Relaxed structures: R-3c AlF3(01-12) on Fd-3m Ge(111)

3 cells of AlF3(01-12) on 5 of Ge(111), with [20-2-1] along [1-21]; the film is strained by +1.0% and −4.5% in the plane and −0.1% along its normal. The learned potential PET-MAD placed the film on the substrate, for up to three pairs of terminations. DFT then relaxed up to 6 Å on each side of the interface, with the rest of the substrate held and the rest of the film rigid, and the same atoms of each slab alone.

The interface (36 Al, 108 F, 70 Ge and 5 H atoms), relaxed in r2SCAN+rVV10:
219
Lattice="0 6.9296 0 -10.002 -3.4648 0 0 0 57.6" pbc="T T F"
H -7.991 -2.309 6.662
H -9.992 1.156 6.662
H -5.991 1.156 6.662
H -1.99 1.156 6.662
H -3.99 4.621 6.662
Ge -7.993 -2.308 8.204
Ge -9.993 1.157 8.204
Ge -5.992 1.157 8.204
Ge -1.992 1.157 8.204
Ge -3.992 4.622 8.204
Ge -9.994 -1.153 8.983
Ge -5.993 -1.153 8.983
Ge -7.994 2.312 8.983
Ge -3.993 2.312 8.983
Ge -1.992 5.776 8.983
Ge -9.995 -1.154 11.428
Ge -5.994 -1.154 11.428
Ge -7.994 2.31 11.428
Ge -3.993 2.311 11.428
Ge -1.993 5.775 11.428
Ge -7.995 0 12.25
Ge -3.994 0 12.25
Ge -9.995 3.465 12.25
Ge -5.994 3.465 12.25
Ge -1.993 3.465 12.25
Ge -8.002 0 14.699
Ge -4.001 0 14.699
Ge 0 0 14.699
Ge -6.001 3.465 14.699
Ge -2 3.465 14.699
Ge -8.002 -2.31 15.516
Ge -6.001 1.155 15.516
Ge -2 1.155 15.516
Ge -4.001 4.62 15.516
Ge 0 4.62 15.516
Ge -8.002 -2.31 17.965
Ge -6.001 1.155 17.965
Ge -2 1.155 17.965
Ge -4.001 4.62 17.965
Ge 0 4.62 17.965
Ge -6.001 -1.155 18.782
Ge -8.002 2.31 18.782
Ge -4.001 2.31 18.782
Ge 0 2.31 18.782
Ge -2 5.775 18.782
Ge -6.001 -1.155 21.232
Ge -8.002 2.31 21.232
Ge -4.001 2.31 21.232
Ge 0 2.31 21.232
Ge -2 5.775 21.232
Ge -8.002 0 22.049
Ge -4.001 0 22.049
Ge 0 0 22.049
Ge -6.001 3.465 22.049
Ge -2 3.465 22.049
Ge -7.995 0.029 24.482
Ge -3.964 -0.035 24.521
Ge -0.025 0.019 24.512
Ge -2.012 3.418 24.505
Ge -5.927 3.477 24.493
Ge -7.959 -2.3 25.192
Ge -5.97 1.163 25.275
Ge -0.023 4.612 25.255
Ge -2.011 1.144 25.446
Ge -3.941 4.603 25.442
Ge -7.959 -2.295 27.64
Ge -5.841 1.208 27.735
Ge -0.096 4.546 27.697
Ge -2.062 1.048 27.951
Ge -3.755 4.482 27.964
Ge -8.015 2.245 28.091
Ge -5.825 -1.185 28.199
Ge -9.974 -1.219 28.473
Ge -4.022 2.245 29.04
Ge -1.809 5.735 28.979
F -8.518 2.626 29.992
F -5.714 -0.824 30.219
F -1.916 3.04 30.205
F -6.469 2.944 31.303
F -3.292 -0.414 31.397
F -1.154 0.89 31.444
F -9.789 -0.464 31.455
F -7.737 0.76 31.47
F -4.456 4.329 31.499
Al -8.146 2.553 31.707
Al -4.772 2.567 31.702
Al -1.576 6.084 31.692
Al -4.923 -0.894 31.824
Al -1.516 2.65 31.812
F -8.503 -2.566 31.855
Al -8.201 -0.842 32.023
F -9.847 2.229 32.041
F -5.267 0.866 32.068
F -1.88 4.394 32.246
F -3.155 2.176 32.287
F -6.564 -1.307 32.423
F -4.406 -1.072 33.543
F -1.791 -0.426 33.495
F -7.774 2.423 33.468
F -1.032 2.385 33.545
F -5.149 2.989 33.488
F -8.565 -0.386 33.642
F -9.699 3.228 34.835
F -3.027 3.224 34.839
F -7.652 -2.377 34.909
F -6.38 -0.236 34.866
F -4.299 1.064 34.931
F -0.955 4.529 34.927
Al -8.033 2.822 35.245
Al -4.689 2.804 35.225
Al -1.363 6.269 35.229
Al -4.693 -0.658 35.261
Al -8.033 -0.644 35.324
Al -1.36 2.804 35.264
F -8.416 1.101 35.609
F -1.755 1.074 35.591
F -6.361 2.407 35.637
F -5.092 4.541 35.577
F -9.692 -1.07 35.727
F -3.018 5.853 35.663
F -7.558 -0.892 36.987
F -4.99 -0.229 36.988
F -4.224 2.573 36.987
F -8.324 3.235 36.988
F -1.656 3.235 36.988
F -0.89 6.037 36.987
F -9.548 -0.089 38.308
F -2.88 -0.089 38.308
F -6.213 3.375 38.308
F -7.489 1.233 38.378
F -0.821 1.233 38.378
F -4.155 4.698 38.378
Al -7.875 -0.494 38.714
Al -4.541 -0.495 38.714
Al -7.875 2.97 38.714
Al -4.541 2.971 38.714
Al -1.207 2.97 38.714
Al -1.207 6.436 38.714
F -8.261 -2.222 39.046
F -4.927 1.243 39.046
F -1.593 4.708 39.046
F -6.203 -0.898 39.123
F -9.537 2.566 39.123
F -2.869 2.567 39.123
F -4.092 -0.755 40.44
F -8.193 -0.092 40.441
F -1.524 -0.092 40.441
F -7.426 2.71 40.44
F -0.758 2.71 40.44
F -4.859 3.372 40.441
F -7.357 -2.094 41.831
F -6.082 0.048 41.761
F -4.023 1.37 41.831
F -9.416 3.512 41.761
F -2.748 3.513 41.761
F -0.689 4.835 41.831
Al -7.744 -0.358 42.166
Al -4.409 -0.357 42.167
Al -1.075 -0.358 42.166
Al -7.743 3.108 42.167
Al -4.41 3.107 42.166
Al -1.075 3.108 42.167
F -8.129 1.38 42.499
F -1.461 1.38 42.499
F -4.795 4.845 42.499
F -9.405 -0.761 42.576
F -2.737 -0.761 42.576
F -6.071 2.704 42.576
F -7.294 -0.618 43.892
F -4.726 0.045 43.893
F -3.96 2.847 43.892
F -8.06 3.51 43.893
F -1.393 3.51 43.893
F -0.626 6.312 43.892
F -9.284 0.185 45.214
F -2.616 0.185 45.214
F -5.95 3.65 45.214
F -7.225 1.508 45.284
F -0.557 1.508 45.284
F -3.891 4.972 45.284
Al -4.284 -0.217 45.585
Al -7.618 3.248 45.585
Al -0.95 3.248 45.585
Al -7.615 -0.21 45.669
Al -0.947 -0.21 45.669
Al -4.281 3.254 45.669
F -7.999 -1.948 45.965
F -5.933 -0.63 46.049
F -4.665 1.516 45.965
F -9.267 2.834 46.049
F -2.599 2.834 46.049
F -1.331 4.981 45.965
F -3.767 -0.474 47.283
F -7.101 2.991 47.283
F -0.433 2.991 47.283
F -7.906 0.18 47.423
F -1.238 0.18 47.423
F -4.572 3.644 47.423
F -9.129 -3.077 48.653
F -5.795 0.388 48.653
F -2.461 3.853 48.653
F -7.161 -1.772 48.886
Al -4.121 -0.038 48.922
F -3.827 1.693 48.886
Al -7.455 3.426 48.922
Al -0.787 3.427 48.922
F -0.493 5.157 48.886
Al -7.457 0.016 49.28
Al -0.788 0.016 49.28
Al -4.123 3.481 49.28
F -7.868 1.809 49.435
F -1.2 1.809 49.435
F -4.534 5.273 49.435
F -9.201 -0.3 49.608
F -2.534 -0.3 49.608
F -5.867 3.165 49.608
F -6.899 -0.156 50.847
F -3.565 3.309 50.847
F -0.231 6.774 50.847

The strained slab of R-3c AlF3(01-12) alone (36 Al and 108 F atoms), relaxed in r2SCAN+rVV10:
144
Lattice="0 6.9296 0 -10.002 -3.4648 0 0 0 34.56" pbc="T T F"
F -5.34 -0.731 6.93
F -8.679 2.718 6.933
F -1.998 2.725 6.921
F -9.688 -0.589 8.151
F -3.023 -0.575 8.155
F -6.356 2.881 8.15
F -7.685 0.768 8.343
F -1.018 0.774 8.339
F -4.359 4.239 8.341
Al -4.769 -0.899 8.489
Al -8.102 2.558 8.49
Al -1.433 2.564 8.482
Al -8.1 -0.855 8.831
Al -4.769 2.615 8.832
Al -1.434 6.082 8.833
F -8.391 -2.583 8.871
F -5.064 0.888 8.881
F -1.729 4.353 8.871
F -6.427 -1.275 9.123
F -9.763 2.196 9.123
F -3.093 2.2 9.11
F -4.319 -1.068 10.334
F -7.643 2.404 10.335
F -0.996 2.399 10.332
F -8.461 -0.426 10.469
F -1.797 -0.42 10.473
F -5.128 3.047 10.471
F -6.294 -0.256 11.708
F -9.627 3.208 11.71
F -2.962 3.204 11.707
F -7.559 -2.4 11.786
F -4.231 1.064 11.786
F -0.887 4.532 11.79
Al -4.611 -0.672 12.084
Al -7.942 2.794 12.085
Al -1.276 2.796 12.083
Al -7.946 -0.668 12.169
Al -4.614 2.796 12.17
Al -1.277 6.263 12.17
F -8.335 1.076 12.465
F -1.669 1.077 12.46
F -5.013 4.539 12.459
F -9.616 -1.082 12.555
F -6.281 2.378 12.555
F -2.945 5.851 12.554
F -7.467 -0.913 13.855
F -4.9 -0.251 13.857
F -4.133 2.552 13.855
F -8.234 3.214 13.857
F -1.566 3.214 13.857
F -0.799 6.016 13.855
F -9.457 -0.11 15.177
F -2.789 -0.11 15.177
F -7.398 1.212 15.247
F -0.73 1.212 15.247
F -6.123 3.354 15.177
F -4.064 4.677 15.247
Al -7.784 -0.515 15.583
Al -4.451 -0.516 15.582
Al -7.785 2.949 15.582
Al -4.45 2.95 15.583
Al -1.117 2.949 15.582
Al -1.116 6.415 15.583
F -8.17 -2.243 15.915
F -4.836 1.222 15.915
F -1.502 4.686 15.915
F -6.112 -0.919 15.992
F -9.446 2.545 15.992
F -2.778 2.545 15.992
F -4.001 -0.776 17.308
F -8.102 -0.113 17.309
F -1.434 -0.113 17.309
F -7.335 2.689 17.308
F -0.667 2.689 17.308
F -4.768 3.351 17.309
F -5.991 0.027 18.63
F -9.325 3.491 18.63
F -2.657 3.491 18.63
F -7.266 -2.115 18.7
F -3.932 1.349 18.7
F -0.598 4.814 18.7
Al -7.653 -0.379 19.035
Al -4.319 -0.378 19.036
Al -7.652 3.087 19.036
Al -4.319 3.086 19.035
Al -0.985 3.087 19.036
Al -0.985 6.551 19.035
F -9.314 -0.782 19.445
F -2.646 -0.782 19.445
F -8.038 1.359 19.367
F -1.37 1.359 19.367
F -5.98 2.682 19.445
F -4.704 4.824 19.367
F -7.203 -0.639 20.761
F -4.636 0.024 20.762
F -3.869 2.826 20.761
F -7.97 3.489 20.762
F -1.302 3.489 20.762
F -0.535 6.291 20.761
F -9.193 0.164 22.083
F -2.525 0.164 22.083
F -5.859 3.628 22.083
F -7.134 1.486 22.153
F -0.466 1.486 22.153
F -3.8 4.951 22.153
Al -7.524 -0.232 22.538
Al -4.194 -0.238 22.453
Al -0.856 -0.232 22.538
Al -7.528 3.227 22.453
Al -4.19 3.233 22.538
Al -0.86 3.227 22.453
F -7.908 -1.97 22.834
F -4.574 1.495 22.834
F -1.24 4.96 22.834
F -5.843 -0.652 22.918
F -9.177 2.813 22.918
F -2.509 2.813 22.918
F -3.676 -0.495 24.152
F -7.01 2.97 24.152
F -0.342 2.97 24.152
F -7.815 0.158 24.292
F -1.147 0.159 24.292
F -4.481 3.623 24.292
F -9.038 -3.098 25.522
F -5.704 0.367 25.522
F -2.37 3.832 25.522
F -7.071 -1.793 25.754
Al -4.03 -0.059 25.79
F -3.736 1.672 25.754
Al -7.364 3.405 25.79
Al -0.696 3.405 25.79
F -0.402 5.136 25.754
Al -7.366 -0.005 26.149
Al -0.698 -0.005 26.149
Al -4.032 3.46 26.149
F -7.777 1.787 26.304
F -1.109 1.788 26.304
F -4.443 5.252 26.304
F -9.111 -0.321 26.476
F -2.443 -0.321 26.476
F -5.777 3.144 26.476
F -6.808 -0.177 27.716
F -3.474 3.288 27.716
F -0.14 6.753 27.716
